Relaxed structures: GaSb/In0.75Al0.25As0.5Sb0.5 on GaSb(001)

Each layer is strained to the substrate's lattice, and an alloy is one quasirandom cell.

Bulk In0.75Al0.25As0.5Sb0.5, strained in its (001) plane (4 Al, 8 As, 12 In and 8 Sb atoms), relaxed in r2SCAN+rVV10:
32
Lattice="8.6394 0 0 0 8.6394 0 0 0 12.5842" pbc="T T T"
In 4.259 4.311 0.705
Al 4.314 0.002 0.81
In 0.089 4.419 0.814
In 8.621 8.585 0.913
As 2.296 8.614 2.24
As 6.321 0.051 2.31
As 2.22 4.357 2.327
Sb 6.446 4.26 2.422
Al 6.397 2.003 3.833
In 2.223 2.143 3.751
In 2.306 6.508 3.841
In 6.322 6.607 3.952
Sb 8.574 2.091 5.329
Sb 0.03 6.516 5.427
Sb 4.365 2.129 5.549
As 4.272 6.521 5.611
Al 4.32 4.438 6.949
In 8.607 4.277 7.053
Al 4.226 8.534 7.058
In 0.118 0.016 7.167
Sb 2.273 4.339 8.621
As 2.31 8.595 8.605
Sb 6.377 8.602 8.61
Sb 6.337 4.366 8.657
In 2.323 2.037 10.195
In 6.32 2.138 10.309
In 2.215 6.582 10.318
In 6.453 6.514 10.429
Sb 0.035 2.147 11.789
As 0.036 6.535 11.846
As 4.281 2.022 11.947
As 4.306 6.61 11.959

A superlattice of the two layers (6 Al, 12 As, 24 Ga, 18 In and 36 Sb atoms), relaxed in r2SCAN:
96
Lattice="8.6394 0 0 0 8.6394 0 0 0 37.211" pbc="T T T"
Ga 4.333 4.392 0.737
Ga 0.008 0.013 0.841
Ga 8.618 4.293 0.754
Ga 4.313 8.569 0.782
Sb 2.175 0.002 2.334
Sb 2.16 4.312 2.266
Sb 6.472 4.332 2.302
Sb 6.467 8.624 2.326
Ga 2.179 2.175 3.832
Ga 6.459 2.163 3.823
Ga 2.153 6.46 3.824
Ga 6.485 6.473 3.852
Sb 8.637 2.164 5.338
Sb 4.321 2.165 5.374
Sb 0.006 6.475 5.368
Sb 4.312 6.472 5.36
Ga 0.002 0.007 6.88
Ga 0 4.313 6.884
Ga 4.319 4.323 6.894
Ga 4.317 8.636 6.89
Sb 2.155 0.003 8.418
Sb 6.483 0.001 8.414
Sb 2.157 4.318 8.412
Sb 6.481 4.319 8.409
Ga 2.156 2.166 9.943
Ga 6.481 2.167 9.94
Ga 2.155 6.476 9.94
Ga 6.483 6.474 9.937
Sb 4.319 2.167 11.462
Sb 8.638 2.175 11.475
Sb 4.32 6.476 11.461
Sb 8.637 6.465 11.471
Ga 4.324 0.002 12.977
Ga 0.002 4.323 13.034
Ga 4.315 4.321 12.999
Ga 8.634 8.637 12.97
Sb 6.485 0.005 14.499
Sb 6.462 4.32 14.544
Sb 2.154 8.635 14.48
Sb 2.175 4.328 14.559
Ga 2.161 2.124 16.033
Ga 6.461 6.501 16.045
Ga 6.473 2.144 16.056
Ga 2.176 6.52 16.062
Sb 8.63 6.505 17.546
Sb 4.307 2.048 17.566
Sb 0.007 2.156 17.554
Sb 4.328 6.597 17.6
In 4.276 4.309 19.162
Al 4.324 0.021 19.282
In 8.612 0.006 19.328
In 0.058 4.34 19.275
As 2.283 8.63 20.677
As 6.332 0.071 20.769
As 2.214 4.343 20.761
Sb 6.436 4.247 20.905
In 2.231 2.147 22.212
Al 6.391 2.001 22.315
In 2.284 6.505 22.27
In 6.334 6.615 22.405
Sb 8.579 2.086 23.789
Sb 0.032 6.519 23.892
Sb 4.362 2.127 24.02
As 4.263 6.525 24.04
Al 4.317 4.449 25.395
In 8.602 4.272 25.51
Al 4.224 8.525 25.507
In 0.126 0.018 25.633
Sb 2.277 4.34 27.069
Sb 6.326 4.367 27.109
As 2.321 8.591 27.062
Sb 6.372 8.597 27.062
In 2.334 2.037 28.646
In 6.308 2.135 28.762
In 2.226 6.578 28.772
In 6.448 6.512 28.885
Sb 0.037 2.145 30.223
As 0.041 6.536 30.279
As 4.278 2.021 30.416
As 4.306 6.61 30.429
In 4.249 4.31 31.765
In 0.107 4.422 31.822
Al 4.317 0.002 31.869
In 8.629 8.583 31.929
As 6.348 0.044 33.349
As 2.282 8.607 33.288
Sb 6.475 4.259 33.43
As 2.2 4.361 33.384
Al 6.451 2.015 34.842
In 2.181 2.135 34.795
In 2.285 6.513 34.91
In 6.35 6.585 34.977
Sb 8.565 2.109 36.448
Sb 4.389 2.139 36.493
Sb 0.015 6.512 36.538
As 4.3 6.5 36.614
